Relaxed point defects in NaInGeSe4 (P1)

Each is one defect in a periodic cell, named by the atoms that it adds and removes. Nearby atoms may have rearranged, and its site needn't be the most stable one. Unless it was free, the lattice is the bulk crystal's, which may come from another functional.

Na in place of one Se atom (Ge9In9Na10Se35, charge +3), relaxed in r2SCAN+rVV10:
63
Lattice="11.1883 6.4964 0.1856 -11.2127 6.6298 -0.0171 -5.4898 3.4822 12.3752" pbc="T T T"
In -2.358 5.736 0.089
In 5.152 5.61 0.187
In 1.414 12.24 0.269
Se -7.195 5.92 0.41
Se 0.203 5.968 0.585
Se 7.712 5.849 0.708
Na -2.175 10.045 1.297
Na 5.284 9.958 1.541
Na 1.447 3.625 1.606
Se -3.316 4.566 2.198
Se 4.154 4.483 2.276
Se 0.331 11.231 2.392
Ge -7.291 6.593 2.658
Ge 0.195 6.553 2.876
Se -1.609 1.532 3.007
Ge 7.706 6.504 2.984
Se 2.201 7.897 3.03
Se -5.341 7.968 3.189
Se -9.06 8.076 3.31
Se -1.642 8.036 3.36
Ge -11.028 6.681 3.536
Ge -3.433 6.44 3.565
Se 5.818 7.889 3.567
Ge 3.959 6.35 3.667
Se -7.097 4.744 4.095
Se 0.086 4.649 4.234
Se -3.39 11.232 4.321
Na 1.548 10.045 5.011
In -5.96 6.567 5.633
Se 3.853 5.477 5.823
Se -3.532 5.772 5.833
Se 0.232 12.486 5.964
In 1.321 5.75 6.28
In -2.362 12.467 6.387
Se 0.233 8.059 6.553
Se -7.221 8.484 6.57
Se 7.81 8.165 6.664
Na -2.487 8.159 7.276
Na -9.877 8.085 7.514
Na 5.244 7.245 7.564
Se -10.047 10.97 8.474
Se -2.536 11.027 8.582
Se -2.578 4.509 8.918
In 0.865 8.493 8.991
In -6.584 8.58 9.033
In -2.9 14.916 9.132
Se 1.365 11.07 9.153
Se -6.161 11.149 9.296
Se 3.209 7.647 9.633
Se -11.716 7.754 9.679
Se -4.126 7.92 9.661
Ge -8.312 11.944 9.796
Ge -0.722 11.885 9.868
Ge -4.025 5.691 10.172
Se -8.336 7.582 10.573
Se -0.861 7.554 10.623
Se -4.764 14.224 10.74
Na -11.613 11.395 10.955
Na -4.072 11.479 11.3
Na 3.259 11.333 11.362
Se -5.093 5.032 12.097
Se -8.969 11.527 12.054
Se -1.313 11.463 12.129

Na in place of one Se atom (Ge9In9Na10Se35, charge -1), relaxed in r2SCAN+rVV10:
63
Lattice="11.1883 6.4964 0.1856 -11.2127 6.6298 -0.0171 -5.4898 3.4822 12.3752" pbc="T T T"
In -2.31 5.676 0.082
In 5.053 5.797 0.121
Se 0.282 5.802 0.572
Se 7.605 5.814 0.646
Se -7.684 6.271 0.679
Na -6.188 3.986 1.548
Na 1.222 3.207 1.665
Na -2.841 9.875 1.711
Se -0.091 10.915 1.98
Se -3.31 4.528 2.159
Se 3.895 4.709 2.201
Se -5.16 7.946 2.742
Ge 0.282 6.53 2.842
Ge 7.706 6.582 2.899
Se -1.47 1.308 2.968
Ge -8.02 7.056 3.029
Se 2.09 8.102 3.1
Se 5.813 8.056 3.341
Se -1.575 7.894 3.416
Ge -3.53 6.482 3.48
Ge 0.413 12.787 3.457
Ge 3.895 6.624 3.598
Se -7.599 4.851 4.091
Se 0.328 4.617 4.215
Se -3.602 11.318 4.282
Na -6.138 9.956 4.565
Se -3.647 5.676 5.687
Se 0.137 11.873 5.689
Se 3.979 5.851 5.828
In -6.208 5.811 6.039
In 1.387 5.815 6.307
In -2.273 12.478 6.275
Se -7.335 8.139 6.398
Se 0.327 8.13 6.526
Se 7.897 8.181 6.457
Na -9.77 7.105 7.352
Na -2.328 7.625 7.437
Na 5.217 7.95 7.574
Se -6.374 4.441 8.311
Se -10.035 10.95 8.417
Se -2.588 10.983 8.475
In -13.955 8.682 8.711
In -6.649 8.573 8.835
In 0.835 8.454 8.997
Se -2.455 4.631 9.066
Se -6.179 11.13 9.068
Se 1.241 11.036 9.295
Se -11.644 7.759 9.405
Se -4.313 7.706 9.496
Ge -4.622 5.363 9.641
Se 3.193 7.633 9.654
Ge -8.299 11.919 9.715
Ge -0.877 11.937 9.806
Se -4.57 14.157 10.395
Se -8.343 7.633 10.499
Se -0.947 7.608 10.647
Na -11.711 11.385 11.197
Na -4.175 11.395 11.165
Na 3.198 11.369 11.325
Se -5.29 4.938 11.885
Se -8.908 11.471 11.97
Se -1.443 11.654 12.107
In -4.361 15.62 12.468

Na in place of one Se atom (Ge9In9Na10Se35, charge -3), loosely relaxed in r2SCAN+rVV10:
63
Lattice="11.1883 6.4964 0.1856 -11.2127 6.6298 -0.0171 -5.4898 3.4822 12.3752" pbc="T T T"
In -2.222 5.722 0.21
Se 7.585 5.831 0.565
Se 0.293 5.889 0.649
Se -7.564 6.204 0.613
Na -6.108 3.929 1.455
Na -2.861 9.951 1.683
Na 0.543 3.267 1.836
Se -0.132 10.99 2.004
Se 3.796 4.872 2.143
Se -3.315 4.675 2.302
Ge 7.628 6.604 2.822
Se 2.156 8.394 2.849
Se -5.199 8.093 2.892
Se -1.602 1.346 2.989
Ge -7.743 7.084 2.983
Ge 0.404 6.587 3.102
Ge -10.779 6.436 3.234
Se 5.839 8.15 3.273
Se -1.588 8.087 3.373
Ge 3.824 6.856 3.487
Ge -3.468 6.67 3.581
Se -7.362 4.869 4.064
Se -3.781 11.347 4.214
Se 1.125 3.296 4.639
Na -6.818 10.036 4.579
Se 3.883 6.103 5.738
Se 0.11 11.988 5.656
Se -3.541 5.852 5.801
In 1.313 5.378 6.058
In -6.112 5.812 6.086
In -2.348 12.442 6.146
Se 0.182 7.69 6.458
Se 7.853 8.152 6.497
Se -7.293 8.048 6.577
Na -10.181 8.001 6.671
Na -2.466 7.988 7.439
Na 5.205 7.952 7.581
Se -6.299 4.356 8.304
Se -2.64 10.952 8.372
Se -9.981 10.886 8.506
In -13.911 8.582 8.742
In 0.857 8.236 8.851
In -6.716 8.448 9.02
Se 1.271 10.848 9.005
Se -2.418 4.534 9.088
Se -6.146 11.013 9.146
Se -11.549 7.642 9.203
Se -4.33 7.602 9.581
Se 3.22 7.57 9.644
Ge -0.784 11.815 9.584
Ge -4.575 5.261 9.681
Ge -8.252 11.85 9.756
Se -4.528 14.099 10.445
Se -0.932 7.553 10.583
Se -8.406 7.581 10.721
Na 3.196 11.249 11.087
Na -11.633 11.357 11.154
Na -4.134 11.365 11.267
Se -5.313 4.833 11.896
Se -1.315 11.642 11.903
Se -8.875 11.484 12.017
In -0.458 9.241 12.427
In -4.282 15.575 12.518

Na in place of one Se atom (Ge9In9Na10Se35, charge -2, atomic moments summing to 0.7 μB), relaxed in r2SCAN+rVV10:
63
Lattice="11.1883 6.4964 0.1856 -11.2127 6.6298 -0.0171 -5.4898 3.4822 12.3752" pbc="T T T"
In -2.264 5.718 0.214
Se 7.619 5.926 0.558
Se -7.51 6.121 0.579
Se 0.232 5.941 0.703
Na -6.166 3.728 1.276
Na -2.637 10.084 1.561
Na 0.815 3.345 1.741
Se 3.82 4.838 2.139
Se -3.484 4.688 2.246
Se 0.056 11.099 2.155
Ge 7.665 6.66 2.828
Ge -7.733 6.789 2.943
Se 2.134 8.345 2.891
Se -1.57 1.48 3.016
Se -5.462 8.035 2.954
Ge 0.275 6.599 3.15
Ge -10.793 6.588 3.334
Se 5.816 8.141 3.299
Se -1.792 8.109 3.37
Ge 3.809 6.807 3.5
Ge -3.626 6.63 3.578
Se -7.356 4.692 4.099
Se -3.667 11.367 4.178
Se 1.183 3.33 4.584
Na -6.743 10.069 4.676
Se 0.234 12.142 5.726
Se -3.615 5.807 5.784
Se 3.904 6.088 5.758
In 1.341 5.374 6.082
In -2.286 12.477 6.144
In -6.173 5.729 6.153
Se 0.198 7.686 6.416
Se 7.896 8.175 6.499
Se -7.37 7.966 6.554
Na -10.257 8.208 6.738
Na -2.47 7.952 7.383
Na 5.261 7.877 7.616
Se -2.603 10.961 8.314
Se -6.28 4.285 8.36
Se -10.015 10.89 8.511
In 0.85 8.264 8.818
In -13.917 8.572 8.764
In -6.744 8.419 8.983
Se 1.273 10.866 8.988
Se -2.402 4.524 9.11
Se -6.188 10.988 9.092
Se -11.559 7.648 9.269
Se -4.343 7.616 9.551
Se 3.207 7.567 9.621
Ge -0.784 11.819 9.585
Ge -4.552 5.274 9.679
Ge -8.27 11.853 9.751
Se -4.537 14.071 10.476
Se -0.927 7.571 10.563
Se -8.422 7.596 10.714
Na 3.234 11.287 11.05
Na -4.163 11.274 11.177
Na -11.621 11.421 11.188
Se -5.264 4.861 11.915
Se -1.38 11.586 11.887
Se -8.854 11.519 12.031
In -0.429 9.226 12.429
In -4.273 15.598 12.495

Na in place of one Ge atom (Ge8In9Na10Se36, charge -3), relaxed in r2SCAN+rVV10:
63
Lattice="11.1883 6.4964 0.1856 -11.2127 6.6298 -0.0171 -5.4898 3.4822 12.3752" pbc="T T T"
In -9.626 5.715 0.062
In -2.323 5.766 0.1
Se 0.283 5.923 0.543
Se -7.196 6.036 0.461
Se 7.607 5.804 0.613
Na 1.375 3.39 1.581
Na -6.113 3.815 1.677
Na -2.791 9.928 1.742
Se 0.09 11.179 2.141
Se -3.248 4.679 2.239
Se 4.002 4.657 2.153
Ge 0.311 6.64 2.817
Ge 7.547 6.472 2.909
Se -4.996 8.188 2.928
Se -1.775 1.378 3.025
Se 2.18 8.107 3.062
Na -7.342 6.617 3.176
Se -1.477 8.045 3.401
Se 5.769 7.987 3.38
Ge 3.88 6.524 3.583
Ge -3.451 6.648 3.577
Se -9.591 8.113 3.656
Ge -0.013 12.971 3.673
Se 0.355 4.72 4.146
Se -3.819 11.245 4.312
Se 3.945 10.66 4.812
Se -3.383 5.794 5.785
Se 3.951 5.801 5.808
Se -0.125 11.908 5.776
In -5.981 5.687 6.183
In 1.382 5.88 6.259
In -2.592 12.441 6.319
Se -6.997 8.076 6.4
Se 0.297 8.174 6.52
Na -9.867 7.724 6.629
Se 7.674 8.164 6.587
Na 4.741 8.532 6.671
Na -2.377 7.907 7.522
Se -9.975 10.955 8.352
Se -6.237 4.461 8.531
Se -2.582 10.918 8.518
In -14.086 8.604 8.833
In -6.627 8.432 8.882
In 0.979 8.493 8.954
Se -2.403 4.56 9.065
Se -11.639 7.728 9.111
Se -6.118 11.015 9.071
Se 1.368 11.069 9.216
Se 3.367 7.619 9.391
Ge -8.199 11.923 9.623
Se -4.26 7.711 9.687
Ge -0.766 11.933 9.689
Ge -4.478 5.361 9.811
Se -8.378 7.643 10.585
Se -0.806 7.583 10.565
Se -4.615 14.192 10.656
Na -11.575 11.333 11.075
Na -4.102 11.431 11.125
Na -7.82 4.863 11.161
Se -8.815 11.598 11.908
Se -1.323 11.682 12.012
Se -5.079 4.929 12.058
In -0.442 9.27 12.438

Na in place of one Ge atom (Ge8In9Na10Se36, charge -2, atomic moments summing to 0.6 μB), loosely relaxed in r2SCAN+rVV10:
63
Lattice="11.1883 6.4964 0.1856 -11.2127 6.6298 -0.0171 -5.4898 3.4822 12.3752" pbc="T T T"
In -9.465 5.912 0.178
Se 0.25 5.973 0.54
Se 7.578 5.804 0.568
Se -6.958 6.265 0.664
Na -2.525 10.033 1.56
Na 1.317 3.474 1.665
Na -6.099 3.815 1.751
Se 3.967 4.639 2.088
Se -3.244 4.655 2.176
Se 0.302 11.25 2.214
Se -5.235 7.954 2.708
Ge 0.214 6.681 2.812
Ge 7.488 6.397 2.874
Se -1.857 1.327 3.03
Se 2.121 8.1 3.065
Se 5.73 7.921 3.383
Se -1.604 8.101 3.383
Na -7.61 6.495 3.468
Ge 3.815 6.484 3.542
Ge -3.5 6.588 3.512
Ge -0.052 13.014 3.741
Se -9.693 8.21 3.756
Se 0.214 4.774 4.156
Se -3.841 11.136 4.249
Se 3.966 10.542 4.866
Se 3.907 5.687 5.738
Se -3.419 5.848 5.747
Se -0.187 11.889 5.804
In -5.988 5.594 6.243
In 1.36 5.876 6.238
In -2.671 12.35 6.313
Se -7.022 7.984 6.372
Se 0.389 8.218 6.493
Se 7.561 8.059 6.608
Na -9.89 7.666 6.733
Na 4.654 8.399 6.679
Na -2.271 7.91 7.536
Se -9.944 10.963 8.339
Se -2.562 10.897 8.549
Se -6.199 4.406 8.594
In -6.591 8.443 8.836
In -14.12 8.594 8.808
In 1.074 8.554 8.925
Se -2.391 4.546 9.032
Se -6.081 11.026 9.019
Se -11.664 7.763 9.153
Se 1.408 11.131 9.21
Se 3.456 7.637 9.389
Se -4.228 7.727 9.644
Ge -8.156 11.945 9.572
Ge -0.748 11.951 9.695
Ge -4.44 5.385 9.809
Se -8.347 7.64 10.533
Se -0.754 7.604 10.468
Na -11.505 11.374 10.942
Se -4.459 14.279 10.862
Na -4.098 11.45 11.125
Na -7.782 4.879 11.201
Se -8.774 11.627 11.861
Se -1.308 11.692 12.013
Se -4.996 5.025 12.092
In -7.817 9.262 12.407
In -0.474 9.257 12.382

Na in place of one In atom (Ge9In8Na10Se36, charge -2), relaxed in r2SCAN+rVV10:
63
Lattice="11.1883 6.4964 0.1856 -11.2127 6.6298 -0.0171 -5.4898 3.4822 12.3752" pbc="T T T"
Na -2.365 5.744 0.06
In 5.142 5.721 0.131
In 1.281 12.296 0.192
Se 0.383 5.801 0.526
Se -7.335 5.999 0.496
Se 7.715 5.996 0.629
Na -5.973 3.591 1.271
Na 1.584 3.469 1.404
Na -2.405 10.048 1.477
Se -3.398 4.35 2.228
Se 4.208 4.563 2.252
Se 0.26 11.178 2.295
Ge 0.272 6.471 2.725
Ge -7.251 6.581 2.803
Ge 7.684 6.616 2.926
Se -1.573 1.532 3.039
Se -5.262 7.895 3.001
Se 2.138 7.979 3.135
Se -1.667 7.829 3.292
Se -9.101 8.041 3.33
Se 5.778 8.004 3.431
Ge -3.522 6.241 3.5
Ge 3.924 6.455 3.628
Ge 0.158 13.072 3.693
Se 0.304 4.614 4.178
Se -7.288 4.694 4.182
Se -3.507 11.318 4.243
Se -3.511 5.692 5.793
Se 3.936 5.665 5.831
Se 0.188 12.304 5.909
In -6.07 5.936 6.197
In 1.351 5.826 6.257
In -2.382 12.48 6.336
Se 0.272 8.151 6.442
Se -7.003 8.302 6.365
Se 7.755 8.16 6.562
Na -2.442 7.937 7.317
Na -9.641 7.805 7.526
Na 5.072 7.792 7.457
Se -6.316 4.405 8.349
Se -10.068 11.018 8.412
Se -2.631 10.964 8.479
In -14.137 8.603 8.837
In 0.812 8.498 8.903
In -6.659 8.61 8.911
Se -2.48 4.542 9.119
Se -6.243 11.209 9.12
Se 1.227 11.071 9.156
Se -4.281 7.715 9.523
Se -11.795 7.754 9.476
Se 3.168 7.722 9.56
Ge -4.595 5.39 9.67
Ge -0.863 11.911 9.778
Ge -8.365 12.004 9.807
Se -8.496 7.673 10.293
Se -0.96 7.676 10.576
Se -4.697 14.172 10.666
Na -7.925 5.028 10.953
Na -11.634 11.505 11.07
Na -4.211 11.349 11.176
Se -5.198 5.01 11.957
Se -9.02 11.693 12.001
Se -1.435 11.54 12.067

Na in place of one In atom (Ge9In8Na10Se36, charge -1, atomic moments summing to 0.6 μB), relaxed in r2SCAN+rVV10:
63
Lattice="11.1883 6.4964 0.1856 -11.2127 6.6298 -0.0171 -5.4898 3.4822 12.3752" pbc="T T T"
In 5.109 5.703 0.135
Na -2.384 5.821 0.119
In 1.274 12.271 0.178
Se 0.368 5.755 0.526
Se -7.346 5.985 0.493
Se 7.681 5.959 0.644
Na -5.994 3.582 1.319
Na 1.589 3.443 1.419
Na -2.459 10.037 1.557
Se -3.402 4.332 2.227
Se 4.202 4.549 2.264
Se 0.246 11.132 2.255
Ge 0.267 6.43 2.732
Ge -7.269 6.566 2.799
Ge 7.666 6.602 2.936
Se -1.571 1.499 3.011
Se -5.275 7.871 3.004
Se 2.129 7.95 3.115
Se -1.66 7.8 3.287
Se -9.127 8.014 3.331
Ge -3.521 6.228 3.497
Se 5.773 7.992 3.461
Ge 3.916 6.443 3.642
Ge 0.144 13.024 3.659
Se 0.293 4.582 4.196
Se -7.299 4.685 4.188
Se -3.549 11.313 4.271
Se -3.509 5.701 5.798
Se 3.933 5.676 5.854
Se 0.182 12.219 5.864
In -6.063 5.923 6.178
In 1.346 5.82 6.251
Se -7.014 8.304 6.306
In -2.37 12.481 6.317
Se 0.26 8.138 6.454
Se 7.894 8.22 6.561
Na -9.701 7.815 7.278
Na -2.476 7.962 7.349
Na 5.154 7.812 7.444
Se -6.331 4.436 8.359
Se -10.063 11.023 8.43
Se -2.625 11.052 8.516
In -13.982 8.715 8.814
In -6.715 8.686 8.804
In 0.828 8.495 8.899
Se -2.45 4.659 9.103
Se 1.25 11.071 9.122
Se -6.251 11.222 9.179
Se -11.613 7.775 9.524
Se -4.403 7.739 9.597
Se 3.203 7.748 9.564
Ge -4.611 5.388 9.685
Ge -0.814 11.916 9.802
Ge -8.382 12.044 9.826
Se -8.538 7.683 10.299
Se -0.985 7.689 10.542
Se -4.538 14.182 10.575
Na -7.959 4.927 10.962
Na -11.665 11.519 11.117
Na -4.2 11.336 11.233
Se -5.219 4.987 11.959
Se -9.054 11.733 12.01
Se -1.413 11.55 12.078

Ge in place of one Se atom (Ge10In9Na9Se35, charge -2), loosely relaxed in r2SCAN+rVV10:
63
Lattice="11.1883 6.4964 0.1856 -11.2127 6.6298 -0.0171 -5.4898 3.4822 12.3752" pbc="T T T"
In -9.825 5.81 0.009
In -2.441 5.795 0.074
Se -7.253 6.11 0.46
Se 0.139 6.038 0.567
Se 7.613 5.851 0.652
Na -2.255 10.067 1.288
Na 1.281 3.552 1.51
Na 5.104 10.116 1.553
Se 3.986 4.576 2.099
Se -3.434 4.715 2.207
Se 0.335 11.153 2.291
Ge -7.258 6.69 2.768
Ge 7.625 6.487 2.931
Ge 0.147 6.667 2.856
Se -1.647 1.431 3.027
Se -5.37 8.162 3.017
Se 2.122 8.026 3.093
Se 5.748 7.921 3.44
Se -9.186 8.052 3.372
Se -1.692 8.128 3.351
Ge 3.847 6.417 3.561
Ge -3.601 6.62 3.608
Ge 0.128 13.016 3.709
Se -7.18 4.755 4.034
Se 0.108 4.763 4.208
Se -3.585 11.211 4.24
Se 3.819 5.503 5.714
Se -3.506 5.911 5.803
Se 0.1 12.208 5.901
In -6.136 5.723 6.338
In 1.293 5.912 6.292
Se -7.122 8.144 6.442
In -2.487 12.384 6.355
Se 0.372 8.284 6.487
Se 7.712 8.095 6.56
Na -9.754 7.727 7.441
Na 5.24 7.231 7.567
Na -2.349 8.057 7.587
Ge 4.79 10.384 8.412
Se -10.105 10.942 8.357
Se -2.801 10.908 8.431
In -14.05 8.593 8.818
In -6.531 8.525 8.879
In 1.212 8.845 8.853
Se 2.443 11.134 8.94
Se -2.66 4.561 9.016
Se -6.222 11.101 9.198
Se -11.756 7.687 9.442
Se 3.318 7.54 9.614
Ge -0.626 11.695 9.564
Ge -4.852 5.273 9.658
Se -4.286 7.619 9.719
Ge -8.382 11.883 9.717
Se -0.675 7.831 10.349
Se -8.366 7.691 10.532
Se -4.592 14.153 10.702
Na -11.762 11.571 10.863
Na -4.003 11.392 11.11
Na -7.909 5.034 11.461
Se -9.07 11.564 11.99
Se -1.302 11.64 12.006
Se -5.128 5 12.076
In -0.47 9.278 12.426

Ge in place of one Se atom (Ge10In9Na9Se35, charge -1, atomic moments summing to 0.6 μB), loosely relaxed in r2SCAN+rVV10:
63
Lattice="11.1883 6.4964 0.1856 -11.2127 6.6298 -0.0171 -5.4898 3.4822 12.3752" pbc="T T T"
In -9.823 5.815 -0.006
Se -7.252 6.079 0.448
Se 0.136 6.062 0.553
Se 7.671 5.791 0.683
Na -2.205 9.995 1.313
Na -6.057 3.64 1.461
Na 1.32 3.589 1.471
Se 4.013 4.572 2.055
Se -3.402 4.685 2.172
Se 0.347 11.152 2.274
Ge -7.264 6.688 2.749
Ge 0.136 6.639 2.852
Se -1.654 1.406 3.032
Ge 7.636 6.435 2.966
Se -5.351 8.121 2.993
Se 2.125 7.995 3.086
Se -9.176 8.072 3.314
Se -1.709 8.075 3.408
Ge 3.851 6.387 3.542
Se 5.759 7.879 3.45
Ge -3.618 6.558 3.606
Ge 0.155 13.025 3.675
Se -7.252 4.757 4.034
Se 0.105 4.713 4.176
Se -3.56 11.177 4.311
Se 3.808 5.429 5.674
Se -3.603 5.787 5.794
Se 0.187 12.239 5.879
In 1.297 5.873 6.237
In -6.234 5.718 6.331
In -2.379 12.386 6.344
Se -7.103 8.185 6.398
Se 0.342 8.231 6.465
Se 7.746 8.065 6.561
Na -9.795 7.943 7.274
Na 5.244 7.153 7.458
Na -2.362 7.887 7.549
Se -10.058 10.98 8.358
Se -2.457 10.931 8.505
Ge 4.504 10.564 8.57
In -14.085 8.627 8.81
In -6.552 8.559 8.841
In 1.122 8.688 8.852
Se -2.757 4.591 8.997
Se -6.164 11.119 9.196
Se 1.921 11.161 9.185
Se -11.698 7.865 9.431
Se 3.36 7.615 9.538
Ge -4.928 5.347 9.698
Se -4.306 7.676 9.71
Ge -8.319 11.939 9.694
Ge -0.549 11.958 9.701
Se -0.735 7.755 10.388
Se -8.344 7.677 10.509
Se -4.58 14.144 10.688
Na -11.772 11.508 10.833
Na -3.928 11.38 11.118
Na -7.927 5.07 11.606
Se -9.042 11.587 11.947
Se -1.184 11.655 12.049
Se -5.122 5.016 12.095
In -0.374 9.237 12.412
In -7.927 9.287 12.419

Ge in place of one Na atom (Ge10In9Na8Se36, charge +3), loosely relaxed in r2SCAN+rVV10:
63
Lattice="11.1883 6.4964 0.1856 -11.2127 6.6298 -0.0171 -5.4898 3.4822 12.3752" pbc="T T T"
In -2.477 5.824 0.291
Se 7.69 5.88 0.562
Se 0.095 6.036 0.634
Se -7.104 6.165 0.577
Na -6.041 3.646 1.419
Na 1.373 3.605 1.429
Na -2.186 10.088 1.462
Se 4.077 4.602 2.057
Se 0.451 11.206 2.201
Se -3.483 4.707 2.381
Ge 7.668 6.565 2.829
Se -1.589 1.508 2.946
Ge 0.161 6.603 2.936
Ge -7.253 6.697 2.883
Se 2.15 7.972 3.079
Ge -10.985 6.645 3.302
Se 5.773 7.936 3.385
Se -9.145 8.14 3.37
Se -5.434 8.158 3.389
Se -1.689 8.063 3.533
Ge 3.899 6.392 3.57
Ge -3.615 6.606 3.726
Se -7.416 4.716 4.154
Se 0.163 4.661 4.238
Se -3.45 11.268 4.151
Se 3.995 5.483 5.731
Se 0.069 11.989 5.694
Se -3.649 5.838 5.937
In 1.45 5.76 6.244
In -6.191 5.63 6.254
Se 7.778 8.267 6.347
In -2.582 12.506 6.264
Se 0.586 8.198 6.411
Se -7.975 7.727 6.779
Ge -9.955 6.544 7.348
Na 5.054 7.755 7.265
Na -2.214 7.988 7.347
Se -2.578 10.953 8.375
Se -6.265 4.229 8.458
In -14.006 8.903 8.529
Se -10.114 11.152 8.529
Se -11.472 7.681 8.889
In 1.085 8.306 8.862
Se -2.31 4.74 9.077
Se -6.294 10.946 9.076
Se 1.375 11.155 9.128
In -6.976 8.44 9.194
Se -4.502 7.703 9.344
Ge -4.52 5.371 9.642
Se 3.429 7.651 9.697
Ge -0.863 11.893 9.691
Ge -8.288 11.956 9.795
Se -0.943 7.93 10.371
Se -4.087 14.144 10.527
Se -8.612 7.586 10.912
Na -4.164 11.244 11.039
Na -7.731 4.924 11.23
Na -11.668 11.831 11.258
Se -4.981 4.989 11.938
Se -1.394 11.717 11.972
Se -8.907 11.657 12.075
In -15.099 9.286 12.29
In -0.369 9.328 12.433

Ge in place of one Na atom (Ge10In9Na8Se36, charge +1), relaxed in r2SCAN+rVV10:
63
Lattice="11.1883 6.4964 0.1856 -11.2127 6.6298 -0.0171 -5.4898 3.4822 12.3752" pbc="T T T"
In -2.312 5.597 0.122
In 5.151 5.724 0.147
In 1.285 12.292 0.191
Se -7.334 6.015 0.504
Se 0.232 5.91 0.575
Se 7.694 6.07 0.639
Na -2.41 10.106 1.401
Na 1.476 3.498 1.475
Na 5.136 10.069 1.546
Se -3.397 4.546 2.205
Se 4.124 4.575 2.218
Se 0.257 11.145 2.259
Ge -7.299 6.61 2.799
Ge 0.193 6.562 2.869
Se -1.582 1.488 3.033
Ge 7.659 6.589 2.959
Se -5.35 8.013 3.033
Se 2.123 7.978 3.1
Se -9.162 8.033 3.346
Se -1.7 7.983 3.359
Se 5.76 7.983 3.496
Ge 3.902 6.434 3.637
Ge -3.579 6.466 3.567
Ge 0.126 13.017 3.674
Se -7.298 4.691 4.139
Se 0.169 4.653 4.216
Se -3.546 11.274 4.242
Se 3.911 5.578 5.815
Se -3.573 5.693 5.786
Se 0.166 12.213 5.868
In -6.141 5.941 6.141
In 1.359 5.826 6.259
In -2.394 12.439 6.319
Se -7.17 8.258 6.4
Se 0.378 8.179 6.49
Se 7.806 8.151 6.574
Na -9.966 8.072 7.066
Na -2.343 7.887 7.368
Na 5.124 7.645 7.491
Se -6.319 4.506 8.441
Se -10.072 10.982 8.426
Se -2.547 10.97 8.518
In -14.025 8.613 8.827
In -6.544 8.562 8.826
In 0.904 8.425 8.96
Se 1.287 11.09 9.019
Se -2.435 4.578 9.082
Se -6.163 11.12 9.14
Se -11.647 7.783 9.447
Se -4.226 7.75 9.594
Se 3.227 7.6 9.709
Ge -8.296 11.884 9.731
Ge -4.499 5.419 9.751
Ge -0.805 11.957 9.791
Se -8.34 7.543 10.458
Ge -7.898 4.951 10.569
Se -0.885 7.635 10.605
Se -4.623 14.212 10.614
Na -11.629 11.472 11.115
Na -4.131 11.43 11.186
Se -5.208 5.03 11.988
Se -8.886 11.401 11.991
Se -1.366 11.566 12.063

Ge in place of one Na atom (Ge10In9Na8Se36, charge +2, atomic moments summing to 0.7 μB), loosely relaxed in r2SCAN+rVV10:
63
Lattice="11.1883 6.4964 0.1856 -11.2127 6.6298 -0.0171 -5.4898 3.4822 12.3752" pbc="T T T"
In -2.422 5.793 0.201
Se -7.172 6.092 0.526
Se 7.654 5.894 0.591
Se 0.144 6.009 0.617
Na -6.013 3.616 1.396
Na -2.252 10.091 1.431
Na 1.375 3.566 1.461
Se 4.058 4.605 2.121
Se 0.394 11.169 2.194
Se -3.434 4.686 2.299
Ge -7.257 6.649 2.833
Ge 0.182 6.61 2.912
Ge 7.65 6.551 2.866
Se -1.594 1.476 2.957
Se 2.145 8.003 3.09
Ge -11.016 6.579 3.345
Se -5.413 8.119 3.259
Se 5.77 7.946 3.414
Se -9.155 8.072 3.351
Se -1.681 8.062 3.46
Ge 3.885 6.423 3.605
Ge -3.589 6.585 3.657
Se -7.327 4.692 4.132
Se 0.166 4.681 4.232
Se -3.511 11.256 4.186
Se 0.082 12.001 5.714
Se 3.966 5.552 5.778
Se -3.573 5.828 5.873
In -6.122 5.703 6.225
In 1.41 5.795 6.265
In -2.529 12.477 6.275
Se 0.507 8.207 6.435
Se 7.794 8.223 6.418
Se -7.671 7.855 6.636
Ge -9.879 6.75 7.385
Na 5.098 7.747 7.391
Na -2.251 7.997 7.379
Se -6.269 4.288 8.427
Se -2.57 10.956 8.417
Se -10.093 11.09 8.496
In -14.014 8.792 8.633
In 1.02 8.432 8.885
Se -2.353 4.677 9.052
In -6.826 8.501 9.052
Se -6.254 11.042 9.086
Se -11.597 7.748 9.151
Se 1.354 11.167 9.179
Se -4.392 7.719 9.414
Ge -4.521 5.375 9.642
Se 3.337 7.665 9.703
Ge -0.859 11.92 9.735
Ge -8.306 11.958 9.774
Se -0.939 7.844 10.428
Se -4.353 14.171 10.536
Se -8.481 7.604 10.755
Na -4.169 11.316 11.078
Na -7.765 4.889 11.168
Na -11.665 11.719 11.178
Se -5.023 5.002 11.937
Se -1.419 11.677 12.014
Se -8.914 11.615 12.052
In -15.197 9.275 12.295
In -0.408 9.288 12.457
